Relaxed structures from a DFT study of interstitial H near the interface of amorphous HfO2 on amorphous In2O3

They can include metastable forms and reference structures, such as a clean host or a free molecule. Learned potentials proposed many of the starting structures, and made any amorphous part.

A periodic cell (HHf80In104O316, charge +1), relaxed in HSE06:
501
Lattice="11 11 0 -11 11 0 0 0 26.2338" pbc="T T T"
O -0.135 9.496 0.013
O -0.124 20.493 0.035
Hf 7.693 8.12 0.216
Hf -5.496 5.555 0.307
O -1.467 7.181 0.323
Hf -3.271 8.136 0.257
O 5.759 9.436 0.318
O -5.184 9.496 0.284
Hf -5.346 16.445 0.333
O -1.499 18.17 0.28
O 0.012 4.538 0.383
O -0.066 15.534 0.416
In 1.834 5.645 0.526
O 3.937 6.398 0.463
O 3.806 17.497 0.543
In 9.82 11.235 0.621
O -9.956 11.837 0.585
O 1.01 11.851 0.584
In 1.735 16.661 0.636
In -1.204 11.223 0.668
O 7.72 11.832 0.742
O -3.298 11.905 0.754
O 2.701 3.658 0.989
O 2.674 14.671 1.004
O 2.727 9.727 1.094
O -8.249 9.684 1.162
In 4.128 8.254 1.323
In 0.744 2.904 1.437
In -6.694 8.329 1.411
In 5.698 11.342 1.411
In -5.292 11.366 1.409
In 0.715 13.882 1.417
O 6.578 7.051 1.577
O -4.562 7.192 1.619
O -7.239 12.284 1.605
O 3.757 12.295 1.62
O 8.635 9.344 1.665
O -2.351 9.375 1.687
O -1.111 1.954 1.91
In -0.209 8.288 1.887
O -1.135 12.964 1.949
In -0.311 19.342 1.911
O 1.628 7.223 2.016
In -3.099 13.865 2.048
In 7.935 13.868 2.031
O -5.449 15.602 2.13
O 5.556 15.654 2.077
O 1.417 18.193 2.117
In -8.903 11.166 2.482
In 2.091 11.166 2.464
O 6.103 13.043 2.606
O -4.915 13.026 2.66
In -6.828 14.076 2.704
In 4.212 14.103 2.677
O -2.721 4.749 2.934
O 0.994 4.75 2.9
O 0.93 15.695 2.875
O 0.265 10.084 3.047
O 0.193 21.165 3.096
O -5.373 10.208 3.237
O -2.812 15.693 3.165
O 1.336 1.959 3.301
O 4.297 7.52 3.336
In 7.498 9.287 3.343
O 5.642 10.251 3.281
O 1.3 12.938 3.309
In -4.436 5.93 3.409
O -6.8 7.596 3.385
In -3.514 9.262 3.358
In -4.662 17.05 3.442
In -0.859 5.308 3.616
In -0.872 16.368 3.592
O -0.879 7.408 3.721
O -1.033 18.45 3.715
In 2.35 6.425 3.774
In 2.375 17.482 3.78
In -0.747 1.443 3.944
In -0.752 12.527 4.005
O -2.78 13.034 4.107
O 8.226 13.059 4.099
O 3.478 15.546 4.125
O 3.463 4.534 4.167
O -3.749 7.577 4.413
O 7.118 7.661 4.448
O -8.351 10.592 4.527
O 2.692 10.568 4.511
In -4.689 11.982 4.597
In 6.329 12.006 4.57
O 4.35 13.06 4.639
In 1.596 14.608 4.611
In 1.548 3.612 4.669
O -6.682 13.051 4.651
O -0.585 3.419 4.767
In 4.246 9.062 4.826
In -6.791 9.1 4.854
O -0.585 14.492 4.888
In 0.81 9.58 5.02
O -3.109 10.486 4.954
O 7.91 10.503 4.95
In 0.771 20.611 5.066
O 2.266 8.025 5.234
In -2.899 14.77 5.284
O 2.222 19.074 5.278
O -4.591 5.037 5.382
O -4.694 16.116 5.386
O 1.293 16.602 5.507
In -2.699 3.585 5.567
O 1.255 5.586 5.576
In -2.008 7.513 5.604
In -2.113 18.552 5.592
O -0.316 0.476 5.713
O -1.768 5.484 5.675
O -0.288 11.46 5.686
O -1.808 16.539 5.681
In -6.256 14.756 5.822
In 4.786 14.765 5.8
O -5.907 10.736 6.116
In -7.794 11.9 6.137
In 3.203 11.903 6.128
O 5.087 10.739 6.17
O 6.679 13.414 6.227
O -4.346 13.499 6.199
O 1.813 2.546 6.43
O -0.618 8.881 6.427
O 1.812 13.55 6.384
O -0.696 19.888 6.454
O -6.359 7.972 6.622
O 4.615 7.969 6.634
In -1.985 10.529 6.663
In 8.97 10.559 6.692
In -0.217 15.813 6.832
In 2.625 17.736 6.926
In -0.246 4.954 7.04
In 2.583 6.732 6.973
In -4.971 6.376 7.128
O -3.38 7.894 7.143
O 4.141 5.238 7.229
In 5.958 6.372 7.192
O 7.566 7.863 7.172
O 4.165 16.265 7.172
O -1.366 3.109 7.425
In 0.324 1.604 7.547
O -6.794 13.365 7.46
O 4.199 13.405 7.45
O -9.136 10.901 7.593
O 1.916 10.923 7.616
In 0.357 12.567 7.555
O -1.147 14.123 7.682
In -5.235 9.364 7.862
In 5.668 9.396 7.875
In -4.963 12.438 7.873
In 5.985 12.399 7.87
O -3.578 10.817 8.036
O 1.568 5.015 8.141
O 7.389 10.772 8.097
O 1.527 16.006 8.088
O -0.907 6.433 8.35
O -0.841 11.059 8.387
O 10.105 11.122 8.413
O 1.506 18.689 8.375
O -3.691 5.164 8.545
O -1.195 16.986 8.464
In 2.961 3.612 8.559
O 1.682 7.681 8.554
In 0.398 9.266 8.606
In 2.955 14.636 8.565
O -3.829 16.177 8.633
In 0.403 20.4 8.558
O -6.281 10.935 8.925
O 4.703 11.014 9.008
In -2.713 7.186 9.06
O -5.025 7.651 9.072
O 5.931 7.745 9.122
In -2.829 18.215 9.077
O 1.552 2.128 9.37
In -2.268 3.464 9.356
O 1.523 13.164 9.361
In -1.99 14.965 9.405
In 0.61 17.164 9.523
In -8.285 11.323 9.569
In 2.681 11.354 9.617
O 6.604 13.419 9.579
In 0.71 6.039 9.741
O -1.42 8.863 9.685
O -4.498 13.297 9.683
O -1.406 19.826 9.662
O -0.479 4.267 9.933
In -2.327 10.83 9.983
In 8.591 10.788 10.053
O 4.097 15.337 10.083
In 6.093 15.528 10.13
O 4.031 4.164 10.195
In -4.958 15.336 10.19
O -9.542 9.897 10.37
O 1.412 9.956 10.426
O -0.293 15.521 10.506
O -1.712 1.753 10.617
O -1.605 12.861 10.608
O -4.263 9.944 10.74
In -5.362 11.702 10.819
O 6.605 10.082 10.87
In 5.542 11.943 10.86
In 0.453 2.901 11.133
In -5.263 7.979 11.143
In 0.394 13.649 11.136
O -3.044 7.271 11.161
In 5.649 7.971 11.181
O -3.078 18.326 11.171
O -3.126 4.252 11.263
O -7.381 7.386 11.26
O 3.577 7.41 11.292
O -7.32 11.937 11.326
O 3.575 12.233 11.329
O -3.093 15.249 11.261
O 0.461 7.17 11.442
O 0.59 18.055 11.368
O 1.661 4.801 11.533
O 5.754 5.837 11.695
O -5.199 5.894 11.721
In -1.244 19.218 11.735
In -1.309 8.261 11.8
In 2.044 19.561 11.846
In 1.994 8.589 11.878
O 1.984 15.202 11.888
In 3.661 5.393 11.954
O -1.958 10.274 12.048
In 3.751 16.382 11.96
O 8.944 10.17 12.16
In -2.688 13.535 12.401
In 8.344 13.585 12.406
O -4.235 12.131 12.471
O 6.716 12.285 12.484
In -3.286 5.83 12.738
In 0.279 16.303 12.654
In -3.324 16.844 12.68
O 1.169 1.77 12.775
O -0.755 3.676 12.84
O 0.937 12.44 12.815
In 0.241 5.522 13.004
In -7.782 13.075 12.972
In 2.977 13.414 13.034
O -0.743 14.548 12.966
In 7.012 10.326 13.107
O -6.585 14.689 13.12
O 4.586 14.689 13.125
O 5.826 8.647 13.196
O -5.176 8.706 13.158
In -3.781 10.244 13.246
O 0.208 19.95 13.197
O 0.195 9.033 13.305
O -1.425 17.672 13.263
O -1.485 6.779 13.399
In -0.569 10.937 13.423
O 3.112 9.102 13.544
O -7.903 9.012 13.572
In 10.139 10.663 13.79
O -1.795 12.5 14.044
O 9.314 12.56 13.998
O -3.833 14.431 14.127
O 7.295 14.551 14.143
O 4.029 6.087 14.19
O 4.037 17.052 14.171
O 1.471 4.127 14.309
O 1.667 14.735 14.425
O 0.928 17.276 14.441
Hf 0.193 2.629 14.538
O -4.254 6.048 14.572
O -7.329 11.924 14.614
O 3.674 12.072 14.562
O -4.16 16.974 14.551
O 0.83 6.569 14.745
Hf -6.452 8.06 14.701
Hf 4.495 8.117 14.749
O -2.235 9.342 14.68
Hf 0.109 13.588 14.663
In -8.781 10.361 14.821
In 2.269 10.511 14.776
Hf -5.593 15.328 14.788
Hf 5.464 15.332 14.791
O 8.991 9.198 14.9
Hf -0.455 18.679 14.911
Hf -0.518 8.066 15.138
O 6.975 11.294 15.103
O -10.478 11.488 15.109
O -4.131 11.335 15.171
O 0.487 11.529 15.221
Hf 2.433 5.533 15.528
Hf 2.483 16.435 15.493
O -1.28 3.615 15.641
Hf -3.084 13.199 15.604
Hf 7.973 13.25 15.575
O 1.213 8.943 15.738
O -1.358 14.581 15.674
O 1.069 19.721 15.72
O -4.819 8.426 15.832
O 3.596 3.875 15.92
O 6.159 8.352 15.867
O 3.879 9.798 16.043
O 3.676 14.869 15.984
O -7.181 9.715 16.097
Hf -6.063 11.6 16.199
Hf 4.925 11.656 16.158
O -5.113 13.606 16.25
O 5.945 13.596 16.213
O -1.64 17.449 16.213
O -1.758 6.541 16.267
O 3.326 7.236 16.331
O 3.319 18.178 16.291
Hf -3.828 6.843 16.449
Hf -3.777 17.825 16.384
O 0.97 2.406 16.532
Hf -2.922 10.073 16.503
Hf 8.169 10.139 16.57
O -1.891 11.829 16.624
O 9.149 11.928 16.584
O -5.264 5.373 16.712
O 0.835 13.443 16.71
O -5.253 16.374 16.661
O -0.96 9.373 16.931
O -0.811 20.822 17.248
Hf -1.585 4.735 17.25
Hf -1.594 15.676 17.306
O 1.74 16.062 17.348
Hf 0.112 0.731 17.402
O 1.742 5.06 17.372
Hf 2.259 8.566 17.384
O 6.272 10.712 17.443
Hf 0.056 11.743 17.438
Hf 2.284 19.525 17.351
O -2.964 3.261 17.451
O -4.757 10.691 17.5
O -2.988 14.216 17.495
Hf 2.572 3.122 17.613
O 3.635 12.165 17.586
Hf 2.573 14.118 17.646
O 8.07 8.345 17.654
O -7.285 12.183 17.654
O -3.174 8.373 17.779
O -9.351 10.439 17.824
O 1.479 10.405 17.985
Hf -4.767 15.007 17.981
Hf 6.244 15.001 18.005
O 0.671 7.492 18.12
O 0.641 18.479 18.135
O -3.317 16.634 18.216
O -3.337 5.621 18.259
O -6.603 14.474 18.548
O 4.417 14.399 18.58
Hf -1.057 19.548 18.744
O -0.389 4.418 18.765
Hf -1.065 8.617 18.841
O -2.509 10.372 18.85
O -0.384 15.452 18.818
O 1.499 1.645 18.948
O 8.375 10.37 18.952
O 1.512 12.681 19.005
O -0.888 1.439 19.111
Hf -4.409 9.661 19.141
Hf 6.477 9.736 19.15
O -0.918 12.557 19.082
O -7.83 8.998 19.199
O 3.253 9.069 19.169
Hf 1.203 5.813 19.346
O 5.888 7.859 19.339
Hf -8.017 11.14 19.344
O -5.164 7.834 19.414
Hf 2.902 11.179 19.392
Hf 1.221 16.813 19.371
O 2.121 3.874 19.621
O 3.13 6.278 19.563
O 2.134 14.899 19.635
O 3.166 17.24 19.606
O -1.957 7.202 19.925
O -6.022 10.69 19.939
O 4.949 10.825 19.905
O -1.942 18.21 19.952
H 0.241 21.573 19.963
Hf 0.235 2.912 20.119
O -4.844 15.462 20.067
O 6.126 15.489 20.087
Hf -3.85 6.399 20.221
Hf 0.242 13.924 20.157
Hf -3.835 17.401 20.201
O -0.35 20.864 20.239
O -0.51 9.899 20.285
Hf -6.959 7.652 20.527
Hf 4.018 7.672 20.485
Hf -2.057 11.59 20.463
Hf 8.768 11.711 20.453
Hf -6.91 14.643 20.512
Hf 4.086 14.687 20.534
O 0.479 7.428 20.623
O -3.793 12.786 20.638
O 7.119 12.869 20.592
O 0.537 18.392 20.661
O -7.331 12.678 20.784
O 3.641 12.725 20.854
O -3.807 10.235 21.085
O 7.077 10.289 21.12
O 0.282 4.9 21.163
O -9.079 10.687 21.198
O 1.93 10.737 21.229
O 0.291 15.899 21.203
O -1.464 2.527 21.33
O -2.582 5.153 21.325
O -2.576 16.144 21.313
O -1.414 13.471 21.376
O -5.516 6.638 21.548
O 5.491 6.669 21.454
Hf -5.37 11.76 21.558
Hf 5.576 11.802 21.591
Hf 0.839 9.086 21.735
Hf -1.094 6.533 21.845
Hf -3.564 14.496 21.845
Hf 0.981 19.976 21.846
Hf 7.428 14.528 21.875
Hf -1.081 17.526 21.853
O 1.067 2.438 21.969
O 3.187 4.689 21.959
O -3.194 7.59 22.034
O 2.776 8.066 22.015
O 1.085 13.463 22.021
O 3.2 15.72 22.008
O -3.201 18.615 22.032
O -5.633 13.846 22.143
O 2.85 19.032 22.123
O 5.359 13.883 22.183
O 9.293 11.115 22.303
O -1.677 11.112 22.413
O -0.942 19.52 22.638
O -0.988 8.507 22.662
O -6.75 10.924 22.75
O 4.239 10.911 22.759
Hf -8.538 12.05 22.81
Hf 2.468 12.069 22.83
Hf -2.955 9.547 22.907
Hf 8.03 9.555 22.901
Hf 1.315 4.428 22.988
Hf 1.331 15.444 23.029
O -4.528 4.784 23.246
O 0.679 6.451 23.16
O -4.572 15.796 23.18
O 0.725 17.487 23.185
Hf -0.786 1.762 23.264
Hf 6.422 6.823 23.348
Hf -0.774 12.78 23.314
Hf -4.515 6.808 23.405
O -4.221 11.322 23.543
O 8.198 13.731 23.511
O -2.798 13.798 23.545
O -4.853 8.837 23.649
O 6.762 11.318 23.554
Hf -6.584 15.393 23.609
Hf 4.441 15.38 23.641
O 6.145 8.844 23.666
O 1.144 9.021 23.829
O -10.201 11.569 23.783
O -8.022 13.804 23.8
O 3.003 13.811 23.833
O -1.735 6.251 23.937
O 4.507 6.448 23.882
O 0.814 11.586 23.85
O -1.696 17.251 23.913
O 1.193 20.002 23.901
O -0.245 3.62 23.973
Hf 2.591 7.305 23.989
O -0.235 14.645 24.013
O 4.587 17.406 24.069
Hf 2.639 18.268 24.116
O 2.492 5.208 24.48
O 2.507 16.196 24.527
Hf -5.982 10.298 24.561
Hf 5.005 10.294 24.576
Hf -0.536 7.859 24.708
Hf -0.531 18.859 24.712
O -2.436 8.982 24.818
O 8.585 8.996 24.792
O 3.481 8.913 24.936
O -7.877 11.437 24.875
O 3.138 11.451 24.884
O -7.475 8.914 24.989
O 9.36 12.069 24.996
O -1.652 12.132 25.058
Hf 7.435 12.732 25.12
Hf -3.584 12.766 25.112
In -1.571 4.684 25.313
In -1.607 15.703 25.306
O -4.094 6.56 25.436
O -4.119 17.562 25.355
Hf 1.736 10.145 25.531
O -6.021 14.87 25.49
O 4.977 14.883 25.541
O 1.249 7.304 25.594
Hf -9.215 10.113 25.611
O -5.53 12.126 25.596
O 5.477 12.111 25.618
O 1.236 18.291 25.645
In -7.455 13.245 25.875
In 3.545 13.254 25.899
O -3.094 3.53 26.174
O -3.204 14.638 26.219

A periodic cell (HHf80In104O316, net moment 1 μB), relaxed in HSE06:
501
Lattice="11 11 0 -11 11 0 0 0 26.2338" pbc="T T T"
O -0.127 9.497 0.027
O -0.125 20.495 0.029
Hf -3.285 8.117 0.243
Hf 7.72 8.117 0.244
O -1.483 7.165 0.298
O -5.214 9.46 0.293
O 5.79 9.46 0.297
O -1.478 18.166 0.301
O -0.004 4.542 0.406
Hf -5.438 5.511 0.353
O -0.002 15.539 0.401
Hf -5.441 16.52 0.357
O 3.861 6.465 0.535
O 3.865 17.459 0.529
In 1.787 5.681 0.585
In -1.168 11.232 0.641
In 9.836 11.235 0.641
O -9.953 11.851 0.58
O 1.045 11.855 0.575
In 1.79 16.677 0.585
O -3.262 11.843 0.745
O 7.741 11.845 0.746
O 2.716 3.673 1.003
O 2.716 14.671 0.997
O -8.259 9.707 1.107
O 2.738 9.711 1.105
In 0.762 2.901 1.427
In -6.768 8.31 1.384
In 4.23 8.317 1.385
In -5.268 11.347 1.405
In 5.732 11.351 1.403
In 0.761 13.9 1.426
O -4.498 7.131 1.63
O 6.505 7.133 1.631
O -7.213 12.285 1.618
O 3.785 12.287 1.612
O -2.359 9.324 1.702
O 8.643 9.324 1.703
O -1.098 1.963 1.923
In -0.28 8.321 1.91
O -1.099 12.961 1.922
In -0.278 19.32 1.912
In -3.055 13.859 2.043
In 7.946 13.86 2.044
O 1.494 7.225 2.075
O -5.424 15.62 2.128
O 5.576 15.618 2.126
O 1.497 18.222 2.073
In -8.894 11.163 2.457
In 2.106 11.165 2.456
O -4.879 13.027 2.632
O 6.121 13.027 2.633
In -6.795 14.083 2.707
In 4.204 14.081 2.703
O 1.007 4.745 2.904
O 1.005 15.741 2.901
O -2.697 4.732 2.962
O -2.695 15.732 2.954
O 0.217 10.156 3.071
O 0.22 21.153 3.072
O 1.355 1.957 3.299
O -5.355 10.227 3.261
O 5.642 10.228 3.26
O 1.353 12.956 3.298
In -4.408 5.911 3.436
O -6.812 7.604 3.367
O 4.186 7.607 3.366
In -3.526 9.225 3.369
In 7.47 9.225 3.366
In -4.405 16.909 3.436
In -0.836 5.328 3.624
In -0.837 16.325 3.623
In 2.354 6.465 3.789
O -0.932 7.434 3.758
In 2.354 17.464 3.79
O -0.928 18.43 3.758
In -0.717 1.471 3.951
In -0.719 12.47 3.951
O 8.249 13.048 4.122
O -2.751 13.051 4.122
O 3.492 4.527 4.172
O 3.492 15.526 4.168
O -3.794 7.571 4.463
O 7.208 7.57 4.462
O -8.337 10.585 4.519
O 2.66 10.586 4.519
In -4.658 11.985 4.578
In 6.341 11.985 4.578
In 1.585 3.618 4.66
O -6.635 13.035 4.657
O 4.362 13.035 4.656
In 1.586 14.616 4.658
O -0.554 3.436 4.8
O -0.553 14.435 4.803
In -6.795 9.08 4.859
In 4.202 9.082 4.858
In 0.782 9.594 5.035
O -3.108 10.473 4.956
O 7.888 10.471 4.956
In 0.784 20.595 5.036
O 2.225 8.057 5.292
O 2.227 19.056 5.293
O -4.576 5.017 5.41
O -4.575 16.016 5.411
In -2.694 3.578 5.574
O 1.287 5.594 5.569
In -2.027 7.511 5.642
In -2.694 14.577 5.579
O 1.289 16.593 5.568
In -2.025 18.51 5.64
O -0.301 0.471 5.696
O -1.771 5.483 5.669
O -0.301 11.472 5.697
O -1.772 16.482 5.667
In -6.203 14.748 5.815
In 4.796 14.748 5.813
In -7.796 11.895 6.137
In 3.202 11.895 6.137
O -5.927 10.71 6.172
O 5.071 10.711 6.173
O -4.313 13.395 6.244
O 6.686 13.397 6.242
O 1.821 2.545 6.423
O 1.82 13.546 6.424
O -0.646 8.902 6.458
O -0.646 19.902 6.457
O -6.372 7.944 6.63
O 4.628 7.945 6.628
In -2.011 10.547 6.675
In 8.989 10.546 6.672
In -0.23 4.944 7.002
In 2.616 6.742 6.987
In -0.229 15.942 6.997
In 2.616 17.741 6.987
In -4.983 6.361 7.143
In 6.017 6.361 7.142
O 4.179 5.236 7.215
O -3.404 7.861 7.17
O 7.597 7.859 7.168
O 4.178 16.235 7.214
O -1.359 3.122 7.446
In 0.334 1.584 7.533
In 0.334 12.584 7.535
O -6.793 13.374 7.463
O 4.206 13.374 7.462
O -1.358 14.122 7.451
O -9.113 10.918 7.623
O 1.887 10.919 7.625
In -5.292 9.355 7.879
In 5.706 9.356 7.877
In -5.01 12.381 7.89
In 5.99 12.383 7.888
O 1.565 5.02 8.137
O -3.604 10.77 8.07
O 7.396 10.771 8.069
O 1.563 16.018 8.138
O -0.93 6.434 8.301
O -0.932 17.428 8.299
O -0.878 11.108 8.394
O 10.122 11.108 8.392
O 1.665 7.695 8.549
O 1.664 18.693 8.548
In 2.965 3.622 8.554
O -3.726 5.151 8.603
In 0.39 9.299 8.589
In 2.965 14.622 8.554
O -3.726 16.149 8.605
In 0.391 20.3 8.586
O -6.296 10.97 9.011
O 4.703 10.971 9.01
In -2.726 7.175 9.071
O -5.051 7.676 9.099
O 5.948 7.676 9.094
In -2.726 18.173 9.068
O 1.51 2.173 9.366
In -2.292 3.509 9.356
O 1.508 13.175 9.368
In -2.29 14.509 9.361
In -8.331 11.362 9.608
In 2.667 11.363 9.61
O -4.387 13.377 9.616
O 6.611 13.38 9.614
In 0.684 6.072 9.698
O -1.423 8.865 9.682
In 0.681 17.072 9.696
O -1.423 19.862 9.676
O -0.549 4.369 10.005
In -2.379 10.799 9.997
In 8.621 10.8 9.991
O -0.551 15.371 10.018
O 4.052 4.218 10.165
O 4.051 15.223 10.164
In -4.96 15.475 10.176
In 6.04 15.478 10.176
O -9.61 9.971 10.426
O 1.389 9.973 10.43
O -1.683 1.81 10.62
O -1.682 12.808 10.627
O -4.314 10.005 10.823
O 6.683 10.005 10.822
In -5.404 11.804 10.872
In 5.592 11.805 10.87
In 0.362 2.897 11.095
In 0.364 13.895 11.101
O -3.064 7.305 11.161
In -5.317 8.002 11.156
In 5.681 8.002 11.15
O -3.064 18.305 11.158
O -3.174 4.254 11.307
O -7.419 7.434 11.265
O 3.579 7.435 11.261
O -7.375 12.135 11.332
O 3.622 12.138 11.334
O -3.176 15.252 11.313
O 0.468 7.161 11.431
O 0.468 18.157 11.431
O 1.674 4.746 11.535
O 1.676 15.739 11.545
O -5.258 5.901 11.715
O 5.741 5.902 11.711
In -1.301 8.269 11.799
In -1.301 19.269 11.792
In 3.66 5.422 11.949
In 2.003 8.597 11.858
In 2.002 19.597 11.858
O 9.048 10.281 12.046
In 3.661 16.421 11.952
O -1.956 10.279 12.059
In -2.716 13.58 12.434
In 8.281 13.58 12.426
O -4.246 12.167 12.498
O 6.754 12.168 12.492
O 0.976 1.607 12.727
In -3.325 5.874 12.717
O 0.975 12.603 12.732
In -3.33 16.877 12.716
O -0.762 3.689 12.867
In 0.232 5.515 12.937
O -0.762 14.682 12.876
In 0.229 16.51 12.939
In -7.941 13.218 13.033
In 3.057 13.221 13.038
O -6.568 14.709 13.109
O 4.432 14.71 13.11
O -5.177 8.69 13.171
O 5.824 8.686 13.166
In -3.795 10.244 13.222
In 7.205 10.243 13.211
O 0.203 9.056 13.282
In -0.504 10.997 13.327
In 10.487 10.994 13.33
O 0.201 20.056 13.276
O -1.492 6.791 13.377
O -1.496 17.79 13.374
O -7.895 9.098 13.541
O 3.109 9.095 13.541
O -1.719 12.567 14.011
O 9.282 12.572 14.001
O 1.591 3.962 14.231
O 3.982 6.097 14.154
O -3.808 14.457 14.168
O 7.192 14.455 14.162
O 1.59 14.951 14.241
O 3.984 17.096 14.161
Hf 0.13 2.672 14.587
O -4.253 5.992 14.559
O 8.735 9.3 14.647
O -7.346 12.017 14.603
O 3.651 12.017 14.605
Hf 0.129 13.664 14.603
O -4.264 16.995 14.558
O 0.787 6.456 14.723
Hf -6.494 8.108 14.706
Hf 4.514 8.11 14.702
O -2.26 9.289 14.675
O 0.782 17.451 14.723
In -8.752 10.44 14.833
In 2.251 10.437 14.834
Hf -5.597 15.322 14.792
Hf 5.406 15.323 14.793
O 0.516 0.562 15.118
Hf -0.555 8.034 15.117
O -4.098 11.35 15.147
O 6.897 11.351 15.14
O 0.517 11.556 15.122
Hf -0.562 19.034 15.103
Hf 2.434 5.521 15.51
Hf 2.431 16.515 15.515
Hf -3.057 13.207 15.613
Hf 7.942 13.205 15.606
O -1.317 3.627 15.652
O 1.197 8.848 15.722
O -1.32 14.628 15.658
O 1.19 19.849 15.716
O -4.841 8.4 15.819
O 6.178 8.41 15.813
O 3.601 3.878 15.928
O 3.603 14.877 15.931
O -7.136 9.768 16.069
O 3.871 9.763 16.066
Hf -6.061 11.623 16.188
Hf 4.935 11.627 16.195
O -1.762 6.527 16.261
O 3.334 7.208 16.314
O -5.097 13.602 16.259
O 5.904 13.604 16.256
O -1.777 17.523 16.259
O 3.318 18.211 16.316
Hf -3.843 6.833 16.427
Hf -3.85 17.828 16.429
Hf -2.907 10.073 16.481
Hf 8.078 10.065 16.463
O 0.91 2.466 16.584
O -1.85 11.829 16.587
O 9.148 11.813 16.567
O 0.902 13.452 16.602
O -5.285 5.357 16.685
O -5.289 16.353 16.686
O -0.958 9.355 16.9
O -0.983 20.315 16.864
Hf -1.604 4.735 17.288
Hf -1.61 15.736 17.29
Hf 0.095 0.802 17.381
O 1.752 5.073 17.366
Hf 2.265 8.531 17.387
Hf 0.099 11.776 17.4
O 1.745 16.065 17.365
Hf 2.246 19.533 17.386
O -2.967 3.237 17.458
O -4.742 10.714 17.472
O 6.259 10.713 17.47
O -2.968 14.235 17.47
Hf 2.573 3.152 17.64
O -7.328 12.167 17.626
O 3.669 12.17 17.627
Hf 2.579 14.137 17.642
O -3.177 8.373 17.746
O 7.815 8.368 17.756
O -9.498 10.431 17.869
O 1.522 10.422 17.88
Hf -4.764 14.989 17.994
Hf 6.241 14.99 17.989
O 0.663 7.493 18.137
O 0.649 18.49 18.14
O -3.353 5.617 18.238
O -3.36 16.614 18.241
O -6.6 14.441 18.561
O 4.407 14.441 18.559
O -0.383 4.447 18.781
Hf -1.084 8.614 18.816
O -2.511 10.367 18.822
O 8.501 10.367 18.815
O -0.388 15.446 18.783
Hf -1.121 19.595 18.782
O 1.506 1.688 18.927
O 1.511 12.681 18.948
O -0.938 1.591 18.994
O -0.904 12.541 19.044
Hf -4.421 9.668 19.115
Hf 6.584 9.676 19.122
O -7.838 9.068 19.193
O 3.187 9.054 19.188
Hf -8.061 11.17 19.342
Hf 1.201 5.823 19.369
O -5.166 7.841 19.379
O 5.844 7.846 19.398
Hf 2.935 11.158 19.373
Hf 1.206 16.821 19.366
O 2.134 3.897 19.638
O 3.132 6.295 19.576
O 2.141 14.9 19.632
O 3.13 17.31 19.561
O -1.967 7.203 19.91
O -6.027 10.712 19.912
O 4.983 10.72 19.917
O -1.954 18.173 19.907
Hf 0.247 2.905 20.149
Hf 0.25 13.919 20.132
O -4.866 15.454 20.082
O 6.145 15.45 20.078
Hf -3.862 6.389 20.22
Hf -3.86 17.387 20.226
O -0.515 20.831 20.247
O -0.498 9.888 20.255
Hf -2.043 11.575 20.437
Hf 9.014 11.575 20.43
Hf -6.978 7.69 20.505
Hf 4.023 7.683 20.514
Hf 4.109 14.643 20.529
Hf -6.906 14.651 20.532
O 0.483 7.414 20.646
O -3.783 12.776 20.62
O 7.243 12.764 20.619
O 0.501 18.378 20.665
O -7.335 12.683 20.788
O 3.673 12.686 20.794
H 0.374 0.66 20.871
O -3.805 10.22 21.059
O 7.21 10.213 21.061
O 0.283 4.902 21.18
O 1.936 10.733 21.215
O -9.131 10.769 21.204
O 0.285 15.88 21.184
O -2.573 5.129 21.292
O -1.389 13.442 21.346
O -2.573 16.108 21.295
O -1.417 2.496 21.354
O 5.47 6.647 21.509
O -5.53 6.656 21.5
Hf -5.363 11.75 21.542
Hf 5.66 11.752 21.544
Hf 0.844 9.082 21.739
Hf 0.838 20.049 21.741
Hf -1.104 6.523 21.844
Hf -3.564 14.474 21.846
Hf 7.463 14.47 21.832
Hf -1.097 17.499 21.846
O 1.132 2.504 22.026
O 3.205 4.696 21.989
O -3.202 7.567 22.023
O 2.775 8.065 22.048
O 1.111 13.45 21.99
O 3.213 15.696 21.977
O -3.197 18.552 22.022
O 2.778 19.08 22.045
O -5.625 13.83 22.146
O 5.395 13.828 22.139
O -1.67 11.09 22.385
O 9.326 11.097 22.399
O -0.987 19.484 22.648
O -0.993 8.502 22.652
O -6.75 10.917 22.736
O 4.276 10.924 22.741
Hf -8.501 12.082 22.839
Hf 2.5 12.058 22.81
Hf -2.958 9.534 22.894
Hf 8.046 9.535 22.891
Hf 1.319 4.453 23.013
Hf 1.336 15.424 23.008
O -4.548 4.779 23.188
O 0.671 6.462 23.183
O -4.553 15.776 23.197
O 0.685 17.442 23.181
Hf -0.756 1.765 23.283
Hf -0.752 12.752 23.283
Hf -4.547 6.799 23.382
Hf 6.452 6.802 23.385
O -4.223 11.302 23.519
O 6.793 11.295 23.53
O -2.778 13.748 23.513
O 8.217 13.753 23.52
O -4.855 8.83 23.639
O 6.151 8.829 23.638
Hf -6.567 15.395 23.637
Hf 4.441 15.39 23.627
O 1.138 9.019 23.838
O -10.157 11.59 23.831
O 0.844 11.576 23.824
O -7.967 13.807 23.846
O 3.018 13.809 23.817
O 1.134 20.015 23.837
O -1.738 6.243 23.927
O -1.727 17.231 23.929
O -0.233 3.633 24.001
O 4.541 6.437 23.973
Hf 2.602 7.306 24.018
O -0.222 14.616 23.995
O 4.541 17.433 23.962
Hf 2.602 18.295 24.015
O 2.5 5.217 24.5
O 2.507 16.207 24.495
Hf -5.981 10.293 24.55
Hf 5.026 10.297 24.551
Hf -0.537 7.853 24.701
Hf -0.536 18.846 24.705
O -2.435 8.98 24.809
O 8.572 8.972 24.806
O -7.507 8.92 24.922
O 3.496 8.925 24.924
O -7.843 11.443 24.885
O 3.158 11.445 24.877
O -1.622 12.088 25.021
O 9.386 12.105 25.027
Hf -3.544 12.736 25.108
Hf 7.457 12.741 25.109
In -1.575 4.69 25.317
In -1.568 15.674 25.31
O -4.127 6.556 25.412
O -4.122 17.555 25.414
Hf -9.239 10.124 25.541
Hf 1.759 10.133 25.537
O -6.006 14.899 25.533
O 4.99 14.894 25.524
O 1.251 7.318 25.606
O -5.497 12.115 25.599
O 5.503 12.118 25.598
O 1.256 18.314 25.605
In -7.421 13.249 25.901
In 3.57 13.25 25.887
O -3.118 3.552 26.189
O -3.11 14.54 26.183
